Relaxed structures from a DFT study of C (Fd-3m); in shear on (111) along [-1-12]

They can include metastable forms, forms that only their symmetry keeps from distorting, and reference structures, such as a clean host or a free molecule. Many lattices were held, and may come from another functional.

The crystal (C), relaxed in r2SCAN with its shear strain held at 1.4% and its other strains free:
{"group": "C2/m", "cell": {"a": 4.361, "b": 2.515, "c": 2.5, "beta": 124.74}, "sites": [["C", "4i", 0.1251, 0, 0.375]]}

The crystal (C), relaxed in r2SCAN with its shear strain held at 3.5% and its other strains free:
{"group": "C2/m", "cell": {"a": 4.363, "b": 2.513, "c": 2.477, "beta": 123.92}, "sites": [["C", "4i", 0.1251, 0, 0.3749]]}

The crystal (C), relaxed in r2SCAN with its shear strain held at 7% and its other strains free:
{"group": "C2/m", "cell": {"a": 4.364, "b": 2.511, "c": 2.441, "beta": 122.48}, "sites": [["C", "4i", 0.1252, 0, 0.3747]]}

The crystal (C), relaxed in r2SCAN with its shear strain held at 10.5% and its other strains free:
{"group": "C2/m", "cell": {"a": 4.362, "b": 2.509, "c": 2.409, "beta": 120.93}, "sites": [["C", "4i", 0.1254, 0, 0.3743]]}

The crystal (C), relaxed in r2SCAN with its shear strain held at 14% and its other strains free:
{"group": "C2/m", "cell": {"a": 4.357, "b": 2.508, "c": 2.38, "beta": 119.29}, "sites": [["C", "4i", 0.1256, 0, 0.3738]]}

The crystal (C), relaxed in r2SCAN with its shear strain held at 17.5% and its other strains free:
{"group": "C2/m", "cell": {"a": 4.349, "b": 2.508, "c": 2.357, "beta": 117.54}, "sites": [["C", "4i", 0.126, 0, 0.3733]]}

The crystal (C), relaxed in r2SCAN with its shear strain held at 21% and its other strains free:
{"group": "C2/m", "cell": {"a": 4.335, "b": 2.509, "c": 2.339, "beta": 115.68}, "sites": [["C", "4i", 0.1266, 0.5, 0.8733]]}

The crystal (C), relaxed in r2SCAN with its shear strain held at 24.5% and its other strains free:
{"group": "C2/m", "cell": {"a": 4.32, "b": 2.51, "c": 2.33, "beta": 113.7}, "sites": [["C", "4i", 0.128, 0.5, 0.8745]]}

The crystal (C), relaxed in r2SCAN with its shear strain held at 28% and its other strains free:
{"group": "C2/m", "cell": {"a": 4.304, "b": 2.506, "c": 2.341, "beta": 111.53}, "sites": [["C", "4i", 0.1315, 0.5, 0.8804]]}

The crystal (C), relaxed in r2SCAN with its shear strain held at 26.25% and its other strains free:
{"group": "C2/m", "cell": {"a": 4.314, "b": 2.508, "c": 2.334, "beta": 112.64}, "sites": [["C", "4i", 0.1294, 0.5, 0.8762]]}

The crystal (C), relaxed in r2SCAN with its shear strain held at 27.12% and its other strains free:
{"group": "C2/m", "cell": {"a": 4.309, "b": 2.508, "c": 2.335, "beta": 112.11}, "sites": [["C", "4i", 0.1302, 0.5, 0.8779]]}

The crystal (C), relaxed in r2SCAN with its shear strain held at 27.56% and its other strains free:
{"group": "C2/m", "cell": {"a": 4.306, "b": 2.507, "c": 2.338, "beta": 111.82}, "sites": [["C", "4i", 0.1307, 0.5, 0.8789]]}

The crystal (C), relaxed in PBEsol with its shear strain held at 1.4% and its other strains free:
{"group": "C2/m", "cell": {"a": 4.356, "b": 2.512, "c": 2.498, "beta": 124.74}, "sites": [["C", "4i", 0.1251, 0, 0.375]]}

The crystal (C), relaxed in PBEsol with its shear strain held at 3.5% and its other strains free:
{"group": "C2/m", "cell": {"a": 4.359, "b": 2.509, "c": 2.475, "beta": 123.93}, "sites": [["C", "4i", 0.1252, 0, 0.3749]]}

The crystal (C), relaxed in PBEsol with its shear strain held at 7% and its other strains free:
{"group": "C2/m", "cell": {"a": 4.361, "b": 2.506, "c": 2.438, "beta": 122.49}, "sites": [["C", "4i", 0.1254, 0, 0.3746]]}

The crystal (C), relaxed in PBEsol with its shear strain held at 10.5% and its other strains free:
{"group": "C2/m", "cell": {"a": 4.36, "b": 2.504, "c": 2.406, "beta": 120.97}, "sites": [["C", "4i", 0.1256, 0, 0.3742]]}

The crystal (C), relaxed in PBEsol with its shear strain held at 14% and its other strains free:
{"group": "C2/m", "cell": {"a": 4.356, "b": 2.502, "c": 2.377, "beta": 119.34}, "sites": [["C", "4i", 0.1259, 0, 0.3736]]}

The crystal (C), relaxed in PBEsol with its shear strain held at 17.5% and its other strains free:
{"group": "C2/m", "cell": {"a": 4.347, "b": 2.501, "c": 2.353, "beta": 117.6}, "sites": [["C", "4i", 0.1264, 0, 0.3731]]}

The crystal (C), relaxed in PBEsol with its shear strain held at 21% and its other strains free:
{"group": "C2/m", "cell": {"a": 4.336, "b": 2.501, "c": 2.334, "beta": 115.76}, "sites": [["C", "4i", 0.127, 0, 0.3728]]}

The crystal (C), relaxed in PBEsol with its shear strain held at 24.5% and its other strains free:
{"group": "C2/m", "cell": {"a": 4.322, "b": 2.501, "c": 2.321, "beta": 113.83}, "sites": [["C", "4i", 0.1281, 0.5, 0.8731]]}

The crystal (C), relaxed in PBEsol with its shear strain held at 28% and its other strains free:
{"group": "C2/m", "cell": {"a": 4.305, "b": 2.498, "c": 2.327, "beta": 111.7}, "sites": [["C", "4i", 0.1313, 0.5, 0.8782]]}

The crystal (C), relaxed in PBEsol with its shear strain held at 28.44% and its other strains free:
{"group": "C2/m", "cell": {"a": 4.305, "b": 2.492, "c": 2.343, "beta": 111.31}, "sites": [["C", "4i", 0.1343, 0.5, 0.8849]]}

The crystal (C), relaxed in RPBE with its shear strain held at 1.4% and its other strains free:
{"group": "C2/m", "cell": {"a": 4.397, "b": 2.536, "c": 2.521, "beta": 124.74}, "sites": [["C", "4i", 0.1251, 0, 0.375]]}

The crystal (C), relaxed in RPBE with its shear strain held at 3.5% and its other strains free:
{"group": "C2/m", "cell": {"a": 4.399, "b": 2.534, "c": 2.498, "beta": 123.92}, "sites": [["C", "4i", 0.1251, 0, 0.3749]]}

The crystal (C), relaxed in RPBE with its shear strain held at 7% and its other strains free:
{"group": "C2/m", "cell": {"a": 4.401, "b": 2.531, "c": 2.462, "beta": 122.48}, "sites": [["C", "4i", 0.1253, 0, 0.3747]]}

The crystal (C), relaxed in RPBE with its shear strain held at 10.5% and its other strains free:
{"group": "C2/m", "cell": {"a": 4.399, "b": 2.529, "c": 2.429, "beta": 120.94}, "sites": [["C", "4i", 0.1254, 0, 0.3743]]}

The crystal (C), relaxed in RPBE with its shear strain held at 14% and its other strains free:
{"group": "C2/m", "cell": {"a": 4.394, "b": 2.528, "c": 2.4, "beta": 119.3}, "sites": [["C", "4i", 0.1257, 0, 0.3738]]}

The crystal (C), relaxed in RPBE with its shear strain held at 17.5% and its other strains free:
{"group": "C2/m", "cell": {"a": 4.385, "b": 2.528, "c": 2.376, "beta": 117.56}, "sites": [["C", "4i", 0.1261, 0, 0.3734]]}

The crystal (C), relaxed in RPBE with its shear strain held at 21% and its other strains free:
{"group": "C2/m", "cell": {"a": 4.372, "b": 2.529, "c": 2.358, "beta": 115.7}, "sites": [["C", "4i", 0.1268, 0.5, 0.8733]]}

The crystal (C), relaxed in RPBE with its shear strain held at 24.5% and its other strains free:
{"group": "C2/m", "cell": {"a": 4.36, "b": 2.53, "c": 2.348, "beta": 113.76}, "sites": [["C", "4i", 0.128, 0.5, 0.874]]}

The crystal (C), relaxed in RPBE with its shear strain held at 26.25% and its other strains free:
{"group": "C2/m", "cell": {"a": 4.352, "b": 2.529, "c": 2.348, "beta": 112.72}, "sites": [["C", "4i", 0.1293, 0.5, 0.8758]]}

The crystal (C), relaxed in RPBE with its shear strain held at 27.12% and its other strains free:
{"group": "C2/m", "cell": {"a": 4.345, "b": 2.527, "c": 2.356, "beta": 112.11}, "sites": [["C", "4i", 0.1307, 0.5, 0.8788]]}

The crystal (C), relaxed in RPBE with its shear strain held at 27.56% and its other strains free:
{"group": "C2/m", "cell": {"a": 4.343, "b": 2.526, "c": 2.358, "beta": 111.82}, "sites": [["C", "4i", 0.1313, 0.5, 0.8799]]}
